Relaxed structures from a DFT study of ZnEt2 adsorbed on β-Si3N4(0001) with 6.0 F and 6.0 NH per nm²

They can include metastable forms and reference structures, such as a clean host or a free molecule. Learned potentials proposed many of the starting structures, and made any amorphous part.

A slab (C4F9H37N60Si45Zn), relaxed in r2SCAN+rVV10 with the first 60 atoms held:
156
Lattice="13.1581 0 0 -6.5791 11.3953 0 0 0 32" pbc="T T F"
H 10.907 0.976 5
H 6.859 1.361 5
H 1.971 1.461 5
H 4.328 4.775 5
H 0.28 5.159 5
H 8.55 5.26 5
H -2.251 8.573 5
H 6.859 8.957 5
H 1.971 9.058 5
H 4.546 1.866 5.36
H -0.657 2.727 5.36
H 9.268 3.005 5.359
H -2.033 5.664 5.36
H 5.922 6.525 5.36
H 2.689 6.803 5.359
H 4.546 9.463 5.36
H -0.657 10.323 5.36
H -3.89 10.602 5.359
N 8.772 0 6.197
Si 10.487 0.212 6.197
Si 7.731 1.379 6.197
Si 1.52 2.207 6.197
N -0.203 2.392 6.197
N 4.609 2.426 6.197
N 8.752 2.779 6.197
N 2.193 3.798 6.197
Si 3.908 4.011 6.197
Si 1.152 5.177 6.197
Si 8.099 6.006 6.197
N -1.97 6.225 6.197
N 6.376 6.191 6.197
N 2.173 6.577 6.197
N -4.386 7.597 6.197
Si -2.672 7.809 6.197
Si 7.731 8.975 6.197
Si 1.52 9.804 6.197
N -0.203 9.989 6.197
N 4.609 10.023 6.197
N -4.406 10.375 6.197
N 4.386 0 7.649
N 10.985 1.02 7.649
N 1.97 1.372 7.649
N 6.782 1.406 7.649
Si 5.059 1.591 7.649
Si -1.152 2.42 7.649
Si 9.251 3.586 7.649
N -2.193 3.799 7.649
N 4.406 4.818 7.649
N 0.203 5.205 7.649
N 8.549 5.171 7.649
Si -1.52 5.389 7.649
Si 5.427 6.218 7.649
Si 2.672 7.384 7.649
N 4.386 7.597 7.649
N -2.173 8.617 7.649
N 1.97 8.969 7.649
N 6.782 9.003 7.649
Si 5.059 9.188 7.649
Si -1.152 10.017 7.649
Si -3.908 11.183 7.649
N 8.773 -0.001 9.105
Si 10.489 0.203 9.093
Si 7.74 1.385 9.092
Si 1.509 2.211 9.093
N -0.219 2.389 9.105
N 4.62 2.415 9.104
N 8.757 2.794 9.105
N 2.192 3.799 9.105
Si 3.909 4 9.092
Si 1.159 5.185 9.094
Si 8.088 6.009 9.092
N -1.957 6.214 9.105
N 6.36 6.184 9.104
N 2.176 6.593 9.104
N 8.771 7.596 9.102
Si -2.671 7.798 9.089
Si 7.738 8.982 9.092
Si 1.51 9.807 9.091
N -0.218 9.983 9.104
N 4.62 10.013 9.104
N -4.404 10.391 9.103
N 10.949 1.03 10.537
N 1.995 1.399 10.536
N 6.793 1.369 10.536
N 4.372 4.824 10.536
N 0.216 5.179 10.542
N 8.572 5.197 10.537
N -2.211 8.625 10.53
N 1.994 8.993 10.536
N 6.791 8.971 10.535
Si 5.077 1.584 10.568
Si -1.163 2.409 10.572
Si 9.244 3.603 10.572
Si -1.502 5.394 10.576
Si 5.417 6.203 10.572
Si 2.667 7.399 10.571
Si 5.075 9.186 10.571
Si -1.162 10 10.57
Si -3.913 11.199 10.568
N -2.192 3.803 10.677
N 4.386 7.596 10.672
N -2.192 11.392 10.669
N -0.14 2.355 11.946
N 4.61 2.49 11.942
N 8.687 2.744 11.945
N 6.433 6.152 11.948
N -0.142 9.94 11.947
N 4.609 10.096 11.946
N -4.469 10.342 11.941
Si 10.464 0.229 11.982
Si 7.725 1.352 11.982
Si 1.547 2.217 11.982
Si 3.89 4.019 11.978
Si 1.153 5.15 11.985
Si 8.119 6.016 11.981
N -1.965 6.311 11.951
N 2.12 6.54 11.951
Si -2.705 7.834 11.974
Si 7.725 8.952 11.98
Si 1.544 9.816 11.976
N 8.77 0 12.134
N 2.196 3.797 12.136
N 8.764 7.596 12.127
H 4.644 1.97 12.81
H -0.606 2.588 12.814
H 9.12 3.033 12.814
H -1.959 5.782 12.815
H 5.97 6.414 12.811
H 2.638 6.757 12.797
H 4.637 9.57 12.812
H -0.607 10.169 12.819
H -4.022 10.619 12.806
F -2.273 8.712 13.231
F 10.923 1.071 13.256
F 6.767 1.331 13.255
F 2.043 1.397 13.256
F 4.362 4.85 13.251
F 0.199 5.135 13.265
F 8.626 5.199 13.253
F 6.776 8.943 13.257
F 2.059 9 13.253
H 4.317 7.576 13.753
H -0.602 7.918 14.676
C 4.53 7.562 14.828
H 0.365 10.326 14.867
H 5.509 7.086 14.952
H 4.65 8.605 15.133
H 3.379 5.799 15.316
H -1.291 10.167 15.455
C 3.435 6.848 15.623
Zn 1.661 7.615 15.568
C -0.134 8.308 15.585
C -0.259 9.835 15.62
H -0.696 7.871 16.416
H 0.056 10.244 16.582
H 3.722 6.821 16.681

A slab (C4F9H37N60Si45Zn), relaxed in r2SCAN+rVV10 with the first 60 atoms held:
156
Lattice="13.1581 0 0 -6.5791 11.3953 0 0 0 32" pbc="T T F"
H 10.907 0.976 5
H 6.859 1.361 5
H 1.971 1.461 5
H 4.328 4.775 5
H 0.28 5.159 5
H 8.55 5.26 5
H -2.251 8.573 5
H 6.859 8.957 5
H 1.971 9.058 5
H 4.546 1.866 5.36
H -0.657 2.727 5.36
H 9.268 3.005 5.359
H -2.033 5.664 5.36
H 5.922 6.525 5.36
H 2.689 6.803 5.359
H 4.546 9.463 5.36
H -0.657 10.323 5.36
H -3.89 10.602 5.359
N 8.772 0 6.197
Si 10.487 0.212 6.197
Si 7.731 1.379 6.197
Si 1.52 2.207 6.197
N -0.203 2.392 6.197
N 4.609 2.426 6.197
N 8.752 2.779 6.197
N 2.193 3.798 6.197
Si 3.908 4.011 6.197
Si 1.152 5.177 6.197
Si 8.099 6.006 6.197
N -1.97 6.225 6.197
N 6.376 6.191 6.197
N 2.173 6.577 6.197
N -4.386 7.597 6.197
Si -2.672 7.809 6.197
Si 7.731 8.975 6.197
Si 1.52 9.804 6.197
N -0.203 9.989 6.197
N 4.609 10.023 6.197
N -4.406 10.375 6.197
N 4.386 0 7.649
N 10.985 1.02 7.649
N 1.97 1.372 7.649
N 6.782 1.406 7.649
Si 5.059 1.591 7.649
Si -1.152 2.42 7.649
Si 9.251 3.586 7.649
N -2.193 3.799 7.649
N 4.406 4.818 7.649
N 0.203 5.205 7.649
N 8.549 5.171 7.649
Si -1.52 5.389 7.649
Si 5.427 6.218 7.649
Si 2.672 7.384 7.649
N 4.386 7.597 7.649
N -2.173 8.617 7.649
N 1.97 8.969 7.649
N 6.782 9.003 7.649
Si 5.059 9.188 7.649
Si -1.152 10.017 7.649
Si -3.908 11.183 7.649
N 8.772 0 9.104
Si 10.489 0.202 9.093
Si 7.739 1.386 9.092
Si 1.509 2.212 9.091
N -0.219 2.388 9.104
N 4.621 2.417 9.104
N 8.756 2.794 9.104
N 2.193 3.799 9.105
Si 3.91 4 9.092
Si 1.159 5.184 9.093
Si 8.088 6.01 9.093
N -1.957 6.214 9.105
N 6.36 6.184 9.104
N 2.176 6.593 9.106
N -4.386 7.597 9.104
Si -2.67 7.799 9.092
Si 7.738 8.982 9.093
Si 1.51 9.808 9.092
N -0.218 9.984 9.103
N 4.621 10.013 9.104
N -4.404 10.391 9.103
N 10.951 1.027 10.537
N 1.995 1.4 10.534
N 6.793 1.374 10.536
N 4.373 4.825 10.538
N 0.214 5.168 10.539
N 8.571 5.197 10.537
N -2.208 8.625 10.536
N 1.993 8.996 10.537
N 6.793 8.97 10.537
Si 5.077 1.587 10.569
Si -1.163 2.406 10.571
Si 9.243 3.603 10.571
Si -1.503 5.387 10.572
Si 5.418 6.206 10.572
Si 2.664 7.402 10.574
Si 5.076 9.187 10.573
Si -1.164 10.004 10.568
Si -3.914 11.2 10.568
N 4.385 0.001 10.668
N -2.194 3.799 10.673
N 4.386 7.597 10.672
N -0.141 2.355 11.945
N 4.608 2.493 11.945
N 8.685 2.746 11.946
N 6.438 6.158 11.948
N -1.966 6.299 11.946
N 2.108 6.545 11.949
N -0.145 9.957 11.943
N 4.608 10.093 11.948
N -4.466 10.341 11.942
Si 10.465 0.228 11.982
Si 7.726 1.353 11.982
Si 1.545 2.217 11.978
Si 3.885 4.021 11.976
Si 1.148 5.151 11.984
Si 8.124 6.018 11.982
Si -2.693 7.828 11.982
Si 7.729 8.95 11.981
Si 1.541 9.82 11.978
N 8.772 0.003 12.131
N 2.194 3.799 12.14
N -4.385 7.598 12.133
H 4.613 1.965 12.809
H -0.608 2.584 12.814
H 9.126 3.03 12.813
H -1.946 5.774 12.812
H 5.982 6.454 12.804
H 2.513 6.854 12.826
H 4.611 9.559 12.81
H -0.61 10.197 12.809
H -4.031 10.628 12.81
F 2.044 1.385 13.243
F 10.924 1.073 13.254
F 6.766 1.329 13.254
F 4.357 4.861 13.255
F 0.198 5.13 13.265
F 8.625 5.199 13.255
F -2.232 8.669 13.255
F 6.776 8.933 13.257
F 2.029 9.002 13.254
H 4.337 7.456 13.773
H 5.052 2.823 14.821
C 4.363 7.693 14.842
H 4.352 8.785 14.926
H 2.472 2.789 15.206
H 2.245 7.399 15.187
H 5.336 7.36 15.213
C 3.198 7.047 15.597
H 4.476 1.431 15.736
C 4.554 2.523 15.747
Zn 3.203 5.114 15.694
C 3.188 3.199 15.926
H 5.241 2.784 16.555
H 3.204 7.402 16.635
H 2.782 2.956 16.913

A slab (C4F9H37N60Si45Zn), relaxed in r2SCAN+rVV10 with the first 60 atoms held:
156
Lattice="13.1581 0 0 -6.5791 11.3953 0 0 0 32" pbc="T T F"
H 10.907 0.976 5
H 6.859 1.361 5
H 1.971 1.461 5
H 4.328 4.775 5
H 0.28 5.159 5
H 8.55 5.26 5
H -2.251 8.573 5
H 6.859 8.957 5
H 1.971 9.058 5
H 4.546 1.866 5.36
H -0.657 2.727 5.36
H 9.268 3.005 5.359
H -2.033 5.664 5.36
H 5.922 6.525 5.36
H 2.689 6.803 5.359
H 4.546 9.463 5.36
H -0.657 10.323 5.36
H -3.89 10.602 5.359
N 8.772 0 6.197
Si 10.487 0.212 6.197
Si 7.731 1.379 6.197
Si 1.52 2.207 6.197
N -0.203 2.392 6.197
N 4.609 2.426 6.197
N 8.752 2.779 6.197
N 2.193 3.798 6.197
Si 3.908 4.011 6.197
Si 1.152 5.177 6.197
Si 8.099 6.006 6.197
N -1.97 6.225 6.197
N 6.376 6.191 6.197
N 2.173 6.577 6.197
N -4.386 7.597 6.197
Si -2.672 7.809 6.197
Si 7.731 8.975 6.197
Si 1.52 9.804 6.197
N -0.203 9.989 6.197
N 4.609 10.023 6.197
N -4.406 10.375 6.197
N 4.386 0 7.649
N 10.985 1.02 7.649
N 1.97 1.372 7.649
N 6.782 1.406 7.649
Si 5.059 1.591 7.649
Si -1.152 2.42 7.649
Si 9.251 3.586 7.649
N -2.193 3.799 7.649
N 4.406 4.818 7.649
N 0.203 5.205 7.649
N 8.549 5.171 7.649
Si -1.52 5.389 7.649
Si 5.427 6.218 7.649
Si 2.672 7.384 7.649
N 4.386 7.597 7.649
N -2.173 8.617 7.649
N 1.97 8.969 7.649
N 6.782 9.003 7.649
Si 5.059 9.188 7.649
Si -1.152 10.017 7.649
Si -3.908 11.183 7.649
N 8.772 0.001 9.104
Si 10.489 0.203 9.093
Si 7.739 1.386 9.093
Si 1.509 2.211 9.093
N -0.219 2.387 9.104
N 4.621 2.415 9.105
N 8.755 2.795 9.104
N 2.193 3.798 9.104
Si 3.909 4 9.092
Si 1.16 5.184 9.092
Si 8.089 6.009 9.092
N -1.958 6.214 9.106
N 6.361 6.184 9.103
N 2.176 6.592 9.103
N -4.386 7.596 9.105
Si -2.669 7.799 9.093
Si 7.74 8.982 9.091
Si 1.51 9.808 9.092
N -0.219 9.983 9.105
N 4.621 10.013 9.103
N -4.402 10.391 9.104
N 10.951 1.027 10.537
N 1.993 1.398 10.537
N 6.794 1.374 10.537
N 4.372 4.825 10.535
N 0.215 5.171 10.537
N 8.571 5.195 10.539
N -2.211 8.626 10.539
N 1.993 8.995 10.536
N 6.793 8.969 10.533
Si 5.077 1.589 10.572
Si -1.161 2.405 10.573
Si 9.245 3.6 10.572
Si -1.501 5.387 10.574
Si 5.415 6.205 10.567
Si 2.666 7.401 10.568
Si 5.077 9.185 10.568
Si -1.163 10.003 10.572
Si -3.914 11.199 10.571
N 4.387 0.001 10.674
N -2.193 3.798 10.672
N 4.387 7.597 10.667
N -0.141 2.358 11.948
N 4.615 2.5 11.947
N 8.693 2.742 11.949
N 6.434 6.16 11.942
N -1.965 6.298 11.95
N 2.116 6.542 11.942
N -0.142 9.947 11.947
N 4.608 10.091 11.941
N -4.47 10.339 11.945
Si 10.465 0.226 11.98
Si 7.729 1.351 11.982
Si 1.545 2.219 11.982
Si 3.889 4.029 11.983
Si 1.156 5.15 11.977
Si 8.118 6.02 11.977
Si -2.693 7.825 11.983
Si 7.725 8.949 11.977
Si 1.546 9.813 11.982
N 2.197 3.797 12.132
N -4.387 7.596 12.137
N 2.193 11.394 12.133
H 4.641 1.977 12.813
H -0.606 2.62 12.81
H 9.175 2.991 12.805
H -1.894 5.794 12.827
H 5.974 6.433 12.803
H 2.557 6.824 12.809
H 4.641 9.571 12.809
H -0.606 10.195 12.812
H -4.04 10.63 12.815
F 6.753 8.93 13.24
F 10.928 1.057 13.257
F 6.769 1.325 13.255
F 2.047 1.398 13.254
F 4.349 4.871 13.255
F 0.203 5.136 13.253
F 8.606 5.197 13.261
F -2.236 8.655 13.267
F 2.044 8.993 13.255
H 10.889 3.916 13.744
C -2.124 3.745 14.816
H 6.58 6.043 14.817
H -1.215 3.141 14.922
H 10.203 3.118 15.149
H 8.112 8.131 15.146
H -1.187 5.65 15.236
C -2.034 5.058 15.598
Zn 9.542 6.168 15.659
C 6.649 6.644 15.728
H 5.828 7.37 15.705
C 8.014 7.325 15.879
H -1.793 4.834 16.644
H 6.448 5.958 16.553
H 8.076 7.811 16.859
